Relaxed structures: P-4m2 Ga2AsP(112) [zincblende (110)] on Cmc21 Cs2S3(010)

3 cells of Ga2AsP(112) on 2 of Cs2S3(010), with [11-1] along [100]; the film is strained by −2.2% and −3.8% in the plane and +2.1% along its normal. The learned potential PET-MAD placed the film on the substrate, for up to three pairs of terminations. DFT then relaxed up to 6 Å on each side of the interface, with the rest of the substrate held and the rest of the film rigid, and the same atoms of each slab alone.

The interface (36 As, 32 Cs, 72 Ga, 36 P and 48 S atoms), relaxed in r2SCAN+rVV10:
224
Lattice="7.6703 0 0 0 15.9702 0 0 0 60.48" pbc="T T F"
Cs 7.667 0.148 7.364
Cs 7.667 8.133 7.364
Cs 3.835 5.561 7.554
Cs 3.835 13.546 7.554
S 2.157 2.639 8.284
S 5.506 2.642 8.296
S 2.157 10.625 8.284
S 5.506 10.627 8.296
S 3.83 1.474 8.707
S 3.83 9.459 8.707
S 7.662 5.481 9.636
S 7.662 13.466 9.636
S 1.686 6.635 10.074
S 5.971 6.634 10.081
S 1.686 14.62 10.074
S 5.971 14.619 10.081
Cs 0.005 1.77 10.859
Cs 0.005 9.755 10.859
Cs 3.834 3.892 11.19
Cs 3.834 11.877 11.19
Cs 3.835 7.94 12.682
Cs 3.835 15.926 12.682
Cs 0 5.717 13.055
Cs 0 13.702 13.055
S 1.674 2.646 13.77
S 5.996 2.646 13.77
S 1.674 10.631 13.77
S 5.996 10.631 13.77
S 0 1.493 14.22
S 0 9.478 14.22
S 3.835 5.485 15.142
S 3.835 13.47 15.142
S 2.161 6.638 15.592
S 5.509 6.638 15.592
S 2.161 14.623 15.592
S 5.509 14.623 15.592
Cs 3.835 1.725 16.307
Cs 3.835 9.71 16.307
Cs 0 3.948 16.68
Cs 0 11.933 16.68
Cs 0 7.94 18.159
Cs 0 15.926 18.159
Cs 3.835 5.717 18.531
Cs 3.835 13.702 18.531
S 2.161 2.646 19.246
S 5.509 2.646 19.246
S 2.161 10.631 19.246
S 5.509 10.631 19.246
S 3.835 1.493 19.697
S 3.835 9.478 19.697
S 0 5.485 20.618
S 0 13.47 20.618
S 1.674 6.638 21.069
S 5.996 6.638 21.069
S 1.674 14.623 21.069
S 5.996 14.623 21.069
Cs 0 1.725 21.784
Cs 0 9.71 21.784
Cs 3.835 3.948 22.156
Cs 3.835 11.933 22.156
Cs 3.836 7.894 23.679
Cs 3.818 15.906 23.66
Cs 0.022 5.767 24.03
Cs 0.016 13.709 23.988
S 5.994 2.687 24.73
S 1.698 10.562 24.72
S 5.98 10.573 24.711
S 1.704 2.679 24.799
S 0.003 1.533 25.207
S 7.669 9.415 25.152
S 3.786 13.419 26.094
S 3.825 5.58 26.311
S 5.484 14.512 26.536
S 5.506 6.748 26.584
S 2.155 14.598 26.564
S 2.16 6.755 26.651
Cs 3.951 1.526 27.291
Cs 3.865 9.741 27.427
Cs 0.016 11.981 27.379
Cs 7.658 4.157 27.604
As 2.107 6.521 30.353
As 2.089 1.263 30.471
P 6.038 6.556 30.525
As 2.115 11.888 30.462
P 6.007 1.335 30.565
P 6.014 11.931 30.585
Ga 4.085 7.609 31.126
Ga 4.082 13.045 31.125
Ga 4.063 2.399 31.206
Ga 0.23 7.752 31.169
Ga 0.215 13.129 31.205
Ga 0.204 2.492 31.258
Ga 6.017 0.167 32.635
Ga 6.018 10.76 32.649
Ga 2.103 0.212 32.712
Ga 6.027 5.493 32.651
Ga 2.106 5.577 32.682
As 4.048 9.384 32.746
Ga 2.113 10.822 32.702
P 0.253 4.148 32.846
As 4.042 4.143 32.809
P 0.248 9.413 32.792
P 0.237 14.773 32.817
As 4.048 14.764 32.774
P 2.153 1.444 34.749
As 5.97 1.423 34.737
As 5.971 6.75 34.748
P 2.155 12.081 34.734
As 5.968 12.053 34.731
Ga 0.257 2.794 34.769
Ga 4.032 2.826 34.839
P 2.152 6.77 34.751
Ga 0.257 8.116 34.764
Ga 4.031 8.144 34.836
Ga 0.253 13.43 34.761
Ga 4.034 13.464 34.83
Ga 2.169 0.152 36.732
Ga 2.169 5.476 36.732
Ga 2.169 10.799 36.732
Ga 5.955 0.17 36.819
As 0.223 4.107 36.772
P 4.066 4.13 36.779
Ga 5.955 5.494 36.819
As 0.223 9.43 36.772
P 4.066 9.454 36.779
Ga 5.955 10.817 36.819
As 0.223 14.754 36.772
P 4.066 14.777 36.779
Ga 4.076 2.814 38.734
Ga 4.076 8.137 38.734
Ga 4.076 13.461 38.734
As 2.131 1.445 38.775
P 5.974 1.468 38.781
Ga 0.193 2.832 38.821
As 2.131 6.769 38.775
P 5.974 6.792 38.781
Ga 0.193 8.155 38.821
As 2.131 12.092 38.775
P 5.974 12.115 38.781
Ga 0.193 13.479 38.821
Ga 5.984 0.152 40.736
Ga 5.984 5.476 40.736
Ga 5.984 10.799 40.736
Ga 2.101 0.17 40.824
P 0.212 4.13 40.783
As 4.038 4.107 40.777
Ga 2.101 5.494 40.824
As 4.038 9.43 40.777
P 0.212 9.454 40.783
Ga 2.101 10.817 40.824
P 0.212 14.777 40.783
As 4.038 14.754 40.777
Ga 0.222 2.814 42.739
Ga 0.222 8.137 42.739
Ga 0.222 13.461 42.739
As 5.946 1.445 42.779
P 2.119 1.468 42.786
Ga 4.008 2.832 42.826
P 2.119 6.792 42.786
As 5.946 6.769 42.779
Ga 4.008 8.155 42.826
P 2.119 12.115 42.786
As 5.946 12.092 42.779
Ga 4.008 13.479 42.826
Ga 2.129 0.152 44.741
Ga 2.129 5.476 44.741
Ga 2.129 10.799 44.741
Ga 5.916 0.17 44.828
As 0.184 4.107 44.782
P 4.027 4.13 44.788
Ga 5.916 5.494 44.828
As 0.184 9.43 44.782
P 4.027 9.454 44.788
Ga 5.916 10.817 44.828
As 0.184 14.754 44.782
P 4.027 14.777 44.788
Ga 4.037 2.814 46.743
Ga 4.037 8.137 46.743
Ga 4.037 13.461 46.743
As 2.091 1.445 46.784
P 5.935 1.468 46.791
Ga 0.154 2.832 46.831
As 2.091 6.769 46.784
P 5.935 6.792 46.791
Ga 0.154 8.155 46.831
As 2.091 12.092 46.784
P 5.935 12.115 46.791
Ga 0.154 13.479 46.831
Ga 5.96 0.152 48.731
Ga 5.96 5.476 48.731
Ga 5.96 10.799 48.731
Ga 2.071 0.129 48.791
P 0.174 4.103 48.815
As 4.022 4.077 48.801
Ga 2.071 5.452 48.791
P 0.174 9.426 48.815
As 4.022 9.401 48.801
Ga 2.071 10.775 48.791
P 0.174 14.75 48.815
As 4.022 14.724 48.801
P 2.086 1.451 50.739
P 2.086 6.775 50.739
P 2.086 12.098 50.739
As 5.943 1.448 50.773
As 5.943 6.771 50.773
As 5.943 12.095 50.773
Ga 0.22 2.846 50.855
Ga 3.974 2.805 50.895
Ga 3.974 8.128 50.895
Ga 0.22 8.17 50.855
Ga 0.22 13.493 50.855
Ga 3.974 13.452 50.895
Ga 5.901 5.031 52.405
Ga 2.101 5.122 52.367
Ga 2.101 10.445 52.367
Ga 5.901 10.354 52.405
Ga 5.901 15.677 52.405
Ga 2.101 15.768 52.367
P 3.969 3.932 52.98
P 3.969 9.255 52.98
P 3.969 14.578 52.98
As 0.202 3.892 53.1
As 0.202 9.215 53.1
As 0.202 14.538 53.1

The strained slab of P-4m2 Ga2AsP(112) [zincblende (110)] alone (36 As, 72 Ga and 36 P atoms), relaxed in r2SCAN+rVV10:
144
Lattice="7.6703 0 0 0 15.9702 0 0 0 35.84" pbc="T T F"
As 2.12 1.225 6.586
As 2.12 6.548 6.586
As 2.12 11.872 6.586
P 6.034 1.278 6.706
P 6.034 6.601 6.706
P 6.034 11.925 6.706
Ga 4.093 2.363 7.29
Ga 0.23 2.47 7.333
Ga 4.093 7.686 7.29
Ga 0.229 7.793 7.333
Ga 4.093 13.01 7.29
Ga 0.229 13.117 7.333
Ga 6.034 0.148 8.787
Ga 2.121 0.201 8.842
Ga 2.12 5.525 8.842
Ga 6.034 5.471 8.788
Ga 2.121 10.848 8.842
Ga 6.034 10.794 8.787
As 4.062 4.108 8.921
As 4.062 9.431 8.921
As 4.062 14.755 8.921
P 0.257 4.12 8.957
P 0.257 9.444 8.956
P 0.257 14.767 8.956
P 2.166 1.438 10.886
As 5.982 1.416 10.883
Ga 0.268 2.788 10.903
As 5.982 6.739 10.883
P 2.166 6.761 10.886
Ga 0.268 8.111 10.903
P 2.166 12.085 10.886
As 5.982 12.063 10.883
Ga 0.268 13.435 10.903
Ga 4.045 2.819 10.973
Ga 4.045 8.142 10.973
Ga 4.045 13.466 10.973
Ga 2.182 0.149 12.87
As 0.236 4.103 12.911
P 4.079 4.127 12.917
Ga 2.182 5.472 12.87
As 0.236 9.427 12.911
P 4.079 9.45 12.917
Ga 2.182 10.796 12.87
As 0.236 14.75 12.911
P 4.079 14.774 12.917
Ga 5.968 0.167 12.958
Ga 5.968 5.49 12.958
Ga 5.968 10.813 12.958
As 2.144 1.442 14.913
P 5.987 1.465 14.92
Ga 4.089 2.811 14.872
As 2.144 6.765 14.913
P 5.987 6.788 14.92
Ga 4.089 8.134 14.872
As 2.144 12.089 14.913
P 5.987 12.112 14.92
Ga 4.089 13.457 14.872
Ga 0.206 2.829 14.96
Ga 0.206 8.152 14.96
Ga 0.206 13.475 14.96
Ga 5.997 0.149 16.875
P 0.225 4.127 16.922
As 4.051 4.103 16.916
Ga 5.997 5.472 16.875
As 4.051 9.427 16.916
P 0.225 9.45 16.922
Ga 5.997 10.796 16.875
P 0.225 14.774 16.922
As 4.051 14.75 16.916
Ga 2.114 0.167 16.962
Ga 2.114 5.49 16.962
Ga 2.114 10.813 16.962
As 5.959 1.442 18.918
P 2.132 1.465 18.924
Ga 0.235 2.811 18.877
P 2.132 6.788 18.924
As 5.959 6.765 18.918
Ga 0.235 8.134 18.877
P 2.132 12.112 18.924
As 5.959 12.089 18.918
Ga 0.235 13.457 18.877
Ga 4.021 2.829 18.965
Ga 4.021 8.152 18.965
Ga 4.021 13.475 18.965
Ga 2.142 0.149 20.879
As 0.197 4.103 20.92
P 4.04 4.127 20.927
Ga 2.142 5.472 20.879
As 0.197 9.427 20.92
P 4.04 9.45 20.927
Ga 2.142 10.796 20.879
As 0.197 14.75 20.92
P 4.04 14.774 20.927
Ga 5.929 0.167 20.967
Ga 5.929 5.49 20.967
Ga 5.929 10.813 20.967
As 2.104 1.442 22.922
P 5.948 1.465 22.929
Ga 4.05 2.811 22.882
As 2.104 6.765 22.922
P 5.948 6.788 22.929
Ga 4.05 8.134 22.882
As 2.104 12.089 22.922
P 5.948 12.112 22.929
Ga 4.05 13.457 22.882
Ga 0.167 2.829 22.969
Ga 0.167 8.152 22.969
Ga 0.167 13.475 22.969
Ga 2.084 0.125 24.929
Ga 5.973 0.149 24.87
As 4.035 4.074 24.939
Ga 2.084 5.449 24.929
Ga 5.973 5.472 24.87
As 4.035 9.398 24.939
Ga 2.084 10.772 24.929
Ga 5.973 10.796 24.87
As 4.035 14.721 24.939
P 0.187 4.1 24.954
P 0.187 9.423 24.954
P 0.187 14.746 24.954
P 2.099 1.448 26.877
As 5.956 1.444 26.911
P 2.099 6.771 26.877
As 5.956 6.768 26.911
P 2.099 12.095 26.877
As 5.956 12.091 26.911
Ga 0.233 2.843 26.993
Ga 3.987 2.801 27.033
Ga 3.987 8.125 27.033
Ga 0.233 8.166 26.993
Ga 3.987 13.448 27.033
Ga 0.233 13.49 26.993
Ga 5.914 5.027 28.543
Ga 2.114 5.118 28.505
Ga 2.114 10.442 28.505
Ga 5.914 10.351 28.543
Ga 5.914 15.674 28.543
Ga 2.114 15.765 28.505
P 3.982 3.928 29.119
P 3.982 9.252 29.119
P 3.982 14.575 29.119
As 0.215 3.888 29.238
As 0.215 9.212 29.238
As 0.215 14.535 29.238
